Relaxed structures: Fddd TiSi2(111) on Pm-3m KMgF3(100)

4 cells of TiSi2(111) on 6 of KMgF3(100), with [2-1-1] along [010]; the film is strained by +4.3% and −0.3% in the plane and −0.3% along its normal. The learned potential PET-MAD placed the film on the substrate, for up to three pairs of terminations. DFT then relaxed up to 6 Å on each side of the interface, with the rest of the substrate held and the rest of the film rigid, and the same atoms of each slab alone.

The interface (90 F, 30 K, 30 Mg, 64 Si and 32 Ti atoms), relaxed in r2SCAN+rVV10:
246
Lattice="7.9 0 0 0 11.85 0 0 0 48" pbc="T T F"
F 1.966 0 6.815
F 5.916 0 6.815
F 3.947 1.976 6.815
F 7.897 1.976 6.815
F 1.966 3.949 6.815
F 5.916 3.949 6.815
F 3.947 5.926 6.815
F 7.897 5.926 6.815
F 1.966 7.9 6.815
F 5.916 7.9 6.815
F 3.947 9.876 6.815
F 7.897 9.876 6.815
Mg 1.971 1.976 6.924
Mg 5.921 1.976 6.924
Mg 1.971 5.926 6.924
Mg 5.921 5.926 6.924
Mg 1.971 9.876 6.924
Mg 5.921 9.876 6.924
K 3.947 3.949 8.808
K 7.897 3.949 8.808
K 3.947 7.899 8.808
K 7.897 7.899 8.808
K 3.947 11.849 8.808
K 7.897 11.849 8.808
F 1.974 1.975 8.863
F 5.924 1.975 8.863
F 1.974 5.925 8.863
F 5.924 5.925 8.863
F 1.974 9.875 8.863
F 5.924 9.875 8.863
F 1.971 0.001 10.837
F 5.921 0.001 10.837
Mg 1.976 1.976 10.844
F 3.948 1.974 10.836
Mg 5.926 1.976 10.844
F 7.898 1.974 10.836
F 1.971 3.95 10.837
F 5.921 3.95 10.837
Mg 1.976 5.926 10.844
F 3.948 5.925 10.836
Mg 5.926 5.926 10.844
F 7.898 5.925 10.836
F 1.971 7.901 10.837
F 5.921 7.901 10.837
Mg 1.976 9.876 10.844
F 3.948 9.874 10.836
Mg 5.926 9.876 10.844
F 7.898 9.874 10.836
K 0 0 12.825
K 3.95 0 12.825
F 1.975 1.975 12.825
F 5.925 1.975 12.825
K 0 3.95 12.825
K 3.95 3.95 12.825
F 1.975 5.925 12.825
F 5.925 5.925 12.825
K 0 7.9 12.825
K 3.95 7.9 12.825
F 1.975 9.875 12.825
F 5.925 9.875 12.825
F 1.975 0 14.8
F 5.925 0 14.8
F 0 1.975 14.8
Mg 1.975 1.975 14.8
F 3.95 1.975 14.8
Mg 5.925 1.975 14.8
F 1.975 3.95 14.8
F 5.925 3.95 14.8
F 0 5.925 14.8
Mg 1.975 5.925 14.8
F 3.95 5.925 14.8
Mg 5.925 5.925 14.8
F 1.975 7.9 14.8
F 5.925 7.9 14.8
F 0 9.875 14.8
Mg 1.975 9.875 14.8
F 3.95 9.875 14.8
Mg 5.925 9.875 14.8
K 0 0 16.775
K 3.95 0 16.775
F 1.975 1.975 16.775
F 5.925 1.975 16.775
K 0 3.95 16.775
K 3.95 3.95 16.775
F 1.975 5.925 16.775
F 5.925 5.925 16.775
K 0 7.9 16.775
K 3.95 7.9 16.775
F 1.975 9.875 16.775
F 5.925 9.875 16.775
F 1.975 0 18.75
F 5.925 0 18.75
F 0 1.975 18.75
Mg 1.975 1.975 18.75
F 3.95 1.975 18.75
Mg 5.925 1.975 18.75
F 1.975 3.95 18.75
F 5.925 3.95 18.75
F 0 5.925 18.75
Mg 1.975 5.925 18.75
F 3.95 5.925 18.75
Mg 5.925 5.925 18.75
F 1.975 7.9 18.75
F 5.925 7.9 18.75
F 0 9.875 18.75
Mg 1.975 9.875 18.75
F 3.95 9.875 18.75
Mg 5.925 9.875 18.75
F 1.972 1.985 20.719
F 5.922 2.018 20.74
K 0.014 3.929 20.733
K 3.927 3.929 20.729
F 5.924 5.925 20.711
K 0.017 7.914 20.728
K 3.924 7.913 20.732
F 5.92 9.821 20.738
F 1.974 9.86 20.722
K 3.955 11.847 20.736
K 7.89 11.847 20.734
F 1.963 5.92 20.762
Mg 5.91 5.911 22.615
Mg 1.966 1.963 22.7
F 3.944 1.986 22.68
Mg 5.922 1.973 22.744
F 7.894 1.987 22.68
F 1.962 3.949 22.696
F 1.965 7.886 22.694
F 3.948 9.847 22.681
F 7.891 9.849 22.67
Mg 1.973 9.875 22.709
Mg 5.916 9.868 22.735
F 1.972 11.845 22.656
F 5.919 11.845 22.665
F 5.917 3.99 22.807
Mg 1.961 5.918 22.776
F 3.981 5.916 22.802
F 7.838 5.918 22.832
F 5.913 7.836 22.829
K 3.935 0.012 24.699
F 1.961 1.944 24.652
F 5.923 1.959 24.681
K 3.858 3.833 24.694
F 1.959 5.916 24.708
K 0.038 8.006 24.694
K 3.889 7.97 24.739
F 1.963 9.887 24.651
F 5.925 9.88 24.672
K 0.02 11.834 24.667
K 0.066 3.848 24.781
F 5.702 5.731 25.485
Si 5.83 5.516 27.23
Si 2.02 2.396 27.468
Si 1.941 8.354 27.528
Si 5.955 11.283 27.511
Si 2.075 5.988 28.033
Si 6.027 8.927 28.024
Si 2.069 0.064 28.064
Si 6.046 3.175 28.054
Ti 7.645 1.204 28.39
Ti 3.715 4.148 28.384
Ti 7.616 7.042 28.382
Ti 3.711 10.057 28.398
Ti 4.394 1.22 29.187
Ti 0.452 4.165 29.2
Ti 4.39 7.131 29.173
Ti 0.43 10.104 29.202
Si 5.998 5.145 29.713
Si 2.03 2.202 29.801
Si 2.03 8.12 29.825
Si 5.961 11.091 29.821
Si 6.732 2.21 30.527
Si 2.782 5.169 30.51
Si 6.715 8.123 30.504
Si 2.77 11.095 30.515
Si 0.485 0.294 30.815
Si 4.436 3.259 30.812
Si 0.48 6.203 30.812
Si 4.435 9.177 30.806
Si 5.158 0.343 31.791
Si 1.208 3.297 31.792
Si 5.165 6.242 31.754
Si 1.204 9.221 31.792
Ti 2.795 1.277 32.071
Ti 6.744 4.238 32.076
Ti 2.791 7.189 32.072
Ti 6.738 10.155 32.069
Ti 7.491 1.328 33.013
Ti 3.541 4.291 33.013
Ti 7.491 7.253 33.013
Ti 3.541 10.216 33.013
Si 5.124 2.288 33.32
Si 1.174 5.25 33.32
Si 5.124 8.213 33.32
Si 1.174 11.175 33.32
Si 1.942 2.296 34.246
Si 5.892 5.258 34.246
Si 1.942 8.221 34.246
Si 5.892 11.183 34.246
Si 3.573 0.403 34.539
Si 7.523 3.365 34.539
Si 3.573 6.328 34.539
Si 7.523 9.29 34.539
Si 0.391 0.406 35.46
Si 4.341 3.369 35.46
Si 0.391 6.331 35.46
Si 4.341 9.294 35.46
Ti 5.924 1.371 35.773
Ti 1.974 4.333 35.773
Ti 5.924 7.296 35.773
Ti 1.974 10.258 35.773
Ti 2.714 1.437 36.689
Ti 6.664 4.399 36.689
Ti 2.714 7.362 36.689
Ti 6.664 10.324 36.689
Si 0.334 2.337 36.985
Si 4.284 5.3 36.985
Si 0.334 8.262 36.985
Si 4.284 11.225 36.985
Si 5.043 2.426 37.957
Si 1.093 5.388 37.957
Si 5.043 8.351 37.957
Si 1.093 11.313 37.957
Si 6.671 0.519 38.243
Si 2.722 3.481 38.243
Si 6.671 6.444 38.243
Si 2.722 9.406 38.243
Si 3.515 0.55 38.939
Si 7.465 3.513 38.939
Si 3.515 6.476 38.939
Si 7.465 9.438 38.939
Ti 1.108 1.488 39.572
Ti 5.058 4.45 39.572
Ti 1.108 7.413 39.572
Ti 5.058 10.375 39.572
Ti 5.757 1.561 40.378
Ti 1.807 4.523 40.378
Ti 5.757 7.485 40.378
Ti 1.807 10.448 40.378
Si 3.43 2.654 40.701
Si 7.38 5.616 40.701
Si 3.43 8.579 40.701
Si 7.38 11.541 40.701
Si 3.545 0.303 41.252
Si 7.495 3.266 41.252
Si 3.545 6.228 41.252
Si 7.495 9.191 41.252

The strained slab of Fddd TiSi2(111) alone (64 Si and 32 Ti atoms), relaxed in r2SCAN+rVV10:
96
Lattice="7.9 0 0 0 11.85 0 0 0 26.88" pbc="T T F"
Si 1.92 2.406 6.519
Si 5.87 5.369 6.519
Si 1.92 8.331 6.519
Si 5.87 11.294 6.519
Si 2.04 0.069 7.137
Si 5.989 3.032 7.137
Si 2.04 5.994 7.137
Si 5.99 8.957 7.137
Ti 7.604 1.152 7.421
Ti 3.654 4.115 7.421
Ti 7.604 7.077 7.421
Ti 3.654 10.04 7.421
Ti 4.35 1.209 8.249
Ti 0.4 4.172 8.249
Ti 4.35 7.134 8.249
Ti 0.4 10.097 8.249
Si 1.995 2.211 8.846
Si 5.945 5.173 8.846
Si 1.995 8.136 8.846
Si 5.945 11.098 8.846
Si 6.692 2.193 9.569
Si 2.742 5.155 9.569
Si 6.692 8.118 9.569
Si 2.742 11.08 9.569
Si 0.457 0.29 9.862
Si 4.407 3.253 9.862
Si 0.457 6.215 9.862
Si 4.407 9.178 9.862
Si 5.123 0.335 10.841
Si 1.173 3.297 10.841
Si 5.123 6.26 10.841
Si 1.173 9.222 10.841
Ti 2.756 1.271 11.115
Ti 6.706 4.234 11.115
Ti 2.756 7.196 11.115
Ti 6.706 10.158 11.115
Ti 7.457 1.329 12.06
Ti 3.507 4.291 12.06
Ti 7.457 7.253 12.06
Ti 3.507 10.216 12.06
Si 5.09 2.288 12.367
Si 1.14 5.25 12.367
Si 5.09 8.213 12.367
Si 1.14 11.175 12.367
Si 1.908 2.296 13.294
Si 5.858 5.258 13.294
Si 1.908 8.221 13.294
Si 5.858 11.184 13.294
Si 3.539 0.403 13.586
Si 7.489 3.365 13.586
Si 3.539 6.328 13.586
Si 7.489 9.29 13.586
Si 0.357 0.407 14.507
Si 4.307 3.369 14.507
Si 0.357 6.332 14.507
Si 4.307 9.294 14.507
Ti 5.89 1.371 14.821
Ti 1.94 4.334 14.821
Ti 5.89 7.296 14.821
Ti 1.94 10.259 14.821
Ti 2.68 1.437 15.736
Ti 6.63 4.399 15.736
Ti 2.68 7.362 15.736
Ti 6.63 10.324 15.736
Si 0.3 2.337 16.032
Si 4.25 5.3 16.032
Si 0.3 8.262 16.032
Si 4.25 11.225 16.032
Si 5.009 2.426 17.005
Si 1.059 5.389 17.005
Si 5.009 8.351 17.005
Si 1.059 11.314 17.005
Si 6.637 0.519 17.291
Si 2.687 3.481 17.291
Si 6.637 6.444 17.291
Si 2.687 9.406 17.291
Si 3.481 0.551 17.986
Si 7.431 3.513 17.986
Si 3.481 6.476 17.986
Si 7.431 9.438 17.986
Ti 1.073 1.488 18.62
Ti 5.023 4.45 18.62
Ti 1.073 7.413 18.62
Ti 5.023 10.375 18.62
Ti 5.723 1.561 19.425
Ti 1.772 4.523 19.425
Ti 5.723 7.486 19.425
Ti 1.772 10.448 19.425
Si 3.396 2.654 19.749
Si 7.346 5.616 19.749
Si 3.396 8.579 19.749
Si 7.346 11.541 19.749
Si 3.511 0.303 20.299
Si 7.461 3.266 20.299
Si 3.511 6.228 20.299
Si 7.461 9.191 20.299

The interface (90 F, 30 K, 30 Mg, 64 Si and 32 Ti atoms), relaxed in r2SCAN+rVV10:
246
Lattice="7.9 0 0 0 11.85 0 0 0 48" pbc="T T F"
F 1.971 1.975 6.896
F 5.921 1.975 6.896
F 1.971 5.925 6.896
F 5.921 5.925 6.896
F 1.971 9.875 6.896
F 5.921 9.875 6.896
K 3.949 -0.001 6.971
K 7.899 -0.001 6.971
K 3.949 3.949 6.971
K 7.899 3.949 6.971
K 3.949 7.899 6.971
K 7.899 7.899 6.971
F 1.974 0 8.892
F 5.924 0 8.892
Mg 1.972 1.975 8.875
F 3.948 1.975 8.89
Mg 5.922 1.975 8.875
F 7.898 1.975 8.89
F 1.974 3.95 8.892
F 5.924 3.95 8.892
Mg 1.972 5.925 8.875
F 3.948 5.925 8.89
Mg 5.922 5.925 8.875
F 7.898 5.925 8.89
F 1.974 7.9 8.892
F 5.924 7.9 8.892
Mg 1.972 9.875 8.875
F 3.948 9.875 8.89
Mg 5.922 9.875 8.875
F 7.898 9.875 8.89
F 1.973 1.975 10.868
F 5.923 1.975 10.868
K 3.947 3.946 10.879
K 7.897 3.946 10.879
F 1.973 5.925 10.868
F 5.923 5.925 10.868
K 3.947 7.896 10.879
K 7.897 7.896 10.879
F 1.973 9.875 10.868
F 5.923 9.875 10.868
K 3.947 11.846 10.879
K 7.897 11.846 10.879
F 1.975 0 12.854
F 5.925 0 12.854
F 0 1.975 12.854
Mg 1.975 1.975 12.854
F 3.95 1.975 12.854
Mg 5.925 1.975 12.854
F 1.975 3.95 12.854
F 5.925 3.95 12.854
F 0 5.925 12.854
Mg 1.975 5.925 12.854
F 3.95 5.925 12.854
Mg 5.925 5.925 12.854
F 1.975 7.9 12.854
F 5.925 7.9 12.854
F 0 9.875 12.854
Mg 1.975 9.875 12.854
F 3.95 9.875 12.854
Mg 5.925 9.875 12.854
K 0 0 14.829
K 3.95 0 14.829
F 1.975 1.975 14.829
F 5.925 1.975 14.829
K 0 3.95 14.829
K 3.95 3.95 14.829
F 1.975 5.925 14.829
F 5.925 5.925 14.829
K 0 7.9 14.829
K 3.95 7.9 14.829
F 1.975 9.875 14.829
F 5.925 9.875 14.829
F 1.975 0 16.804
F 5.925 0 16.804
F 0 1.975 16.804
Mg 1.975 1.975 16.804
F 3.95 1.975 16.804
Mg 5.925 1.975 16.804
F 1.975 3.95 16.804
F 5.925 3.95 16.804
F 0 5.925 16.804
Mg 1.975 5.925 16.804
F 3.95 5.925 16.804
Mg 5.925 5.925 16.804
F 1.975 7.9 16.804
F 5.925 7.9 16.804
F 0 9.875 16.804
Mg 1.975 9.875 16.804
F 3.95 9.875 16.804
Mg 5.925 9.875 16.804
K 0 0 18.779
K 3.95 0 18.779
F 1.975 1.975 18.779
F 5.925 1.975 18.779
K 0 3.95 18.779
K 3.95 3.95 18.779
F 1.975 5.925 18.779
F 5.925 5.925 18.779
K 0 7.9 18.779
K 3.95 7.9 18.779
F 1.975 9.875 18.779
F 5.925 9.875 18.779
F 0.002 1.973 20.746
Mg 1.978 1.973 20.747
F 3.954 1.973 20.745
Mg 5.928 1.974 20.749
F 5.926 7.898 20.742
F 1.977 3.951 20.757
F 5.928 3.963 20.788
F -0.001 5.926 20.774
Mg 1.977 5.921 20.751
F 3.954 5.926 20.775
Mg 5.927 5.934 20.767
F 1.977 7.899 20.754
Mg 1.976 9.876 20.751
F 3.954 9.87 20.779
Mg 5.926 9.862 20.769
F 7.898 9.87 20.774
F 1.977 11.845 20.755
F 5.927 11.833 20.793
F 1.984 1.969 22.714
F 5.933 1.977 22.704
F 1.978 5.938 22.729
F 1.969 9.858 22.729
K 0.016 0.002 22.773
K 3.942 0.001 22.774
K 0.02 3.944 22.772
K 3.943 3.941 22.774
F 5.928 6.043 22.785
K 0.041 7.893 22.757
K 3.915 7.897 22.761
F 5.931 9.742 22.789
Mg 5.942 1.973 24.639
F 5.941 0.017 24.659
F 0.023 1.98 24.704
Mg 1.987 1.966 24.669
F 3.955 1.958 24.705
F 5.933 3.922 24.68
F 1.984 3.958 24.672
Mg 5.928 5.824 24.725
Mg 1.981 5.941 24.682
F 3.975 5.958 24.739
F 7.881 5.969 24.74
F 1.985 7.897 24.727
F 3.975 9.844 24.742
Mg 1.977 9.853 24.677
Mg 5.922 9.96 24.731
F 1.966 11.831 24.683
F 7.869 9.803 24.766
F 5.864 7.884 25.343
Si 5.866 7.802 27.254
Si 5.87 1.84 27.519
Si 1.959 4.758 27.466
Si 1.89 10.752 27.5
Si 2.031 2.438 28.039
Si 6.005 5.503 28.05
Si 2.049 8.391 28.049
Si 5.993 11.332 28.019
Ti 3.664 0.589 28.346
Ti 7.61 3.563 28.349
Ti 3.671 6.515 28.31
Ti 7.569 9.439 28.296
Ti 4.368 9.512 29.123
Ti 0.401 0.635 29.174
Ti 4.348 3.6 29.171
Ti 0.406 6.549 29.156
Si 5.955 7.533 29.698
Si 5.953 1.651 29.806
Si 1.993 4.603 29.78
Si 2.037 10.532 29.793
Si 2.74 1.619 30.484
Si 6.702 4.581 30.499
Si 2.757 7.539 30.473
Si 6.692 10.498 30.462
Si 0.459 2.676 30.784
Si 4.406 5.638 30.777
Si 0.453 8.591 30.764
Si 4.41 11.561 30.768
Si 5.133 8.635 31.727
Si 5.121 2.72 31.773
Si 1.173 5.684 31.766
Si 1.17 11.598 31.764
Ti 6.706 0.68 32.033
Ti 2.762 3.659 32.031
Ti 6.71 6.624 32.031
Ti 2.756 9.568 32.033
Ti 3.51 0.747 32.974
Ti 7.46 3.71 32.974
Ti 3.51 6.672 32.974
Ti 7.46 9.635 32.974
Si 1.143 1.707 33.282
Si 5.093 4.669 33.282
Si 1.143 7.632 33.282
Si 5.093 10.594 33.282
Si 5.861 1.715 34.208
Si 1.911 4.677 34.208
Si 5.861 7.64 34.208
Si 1.911 10.602 34.208
Si 3.541 2.784 34.501
Si 7.491 5.747 34.501
Si 3.541 8.709 34.501
Si 7.491 11.672 34.501
Si 0.36 2.788 35.422
Si 4.31 5.75 35.422
Si 0.36 8.713 35.422
Si 4.31 11.675 35.422
Ti 1.942 0.79 35.735
Ti 5.892 3.753 35.735
Ti 1.942 6.715 35.735
Ti 5.892 9.678 35.735
Ti 6.632 0.856 36.65
Ti 2.682 3.818 36.65
Ti 6.632 6.78 36.65
Ti 2.682 9.743 36.65
Si 4.253 1.756 36.947
Si 0.303 4.718 36.947
Si 4.253 7.681 36.947
Si 0.303 10.643 36.947
Si 1.062 1.845 37.919
Si 5.011 4.808 37.919
Si 1.062 7.77 37.919
Si 5.011 10.732 37.919
Si 6.64 2.9 38.205
Si 2.69 5.863 38.205
Si 6.64 8.825 38.205
Si 2.69 11.788 38.205
Si 3.483 2.932 38.901
Si 7.433 5.894 38.901
Si 3.483 8.857 38.901
Si 7.433 11.819 38.901
Ti 5.026 0.907 39.534
Ti 1.076 3.869 39.534
Ti 5.026 6.832 39.534
Ti 1.076 9.794 39.534
Ti 1.775 0.979 40.34
Ti 5.725 3.942 40.34
Ti 1.775 6.904 40.34
Ti 5.725 9.867 40.34
Si 7.348 2.072 40.663
Si 3.398 5.035 40.663
Si 7.348 7.998 40.663
Si 3.398 10.96 40.663
Si 3.513 2.685 41.214
Si 7.463 5.647 41.214
Si 3.513 8.61 41.214
Si 7.463 11.572 41.214
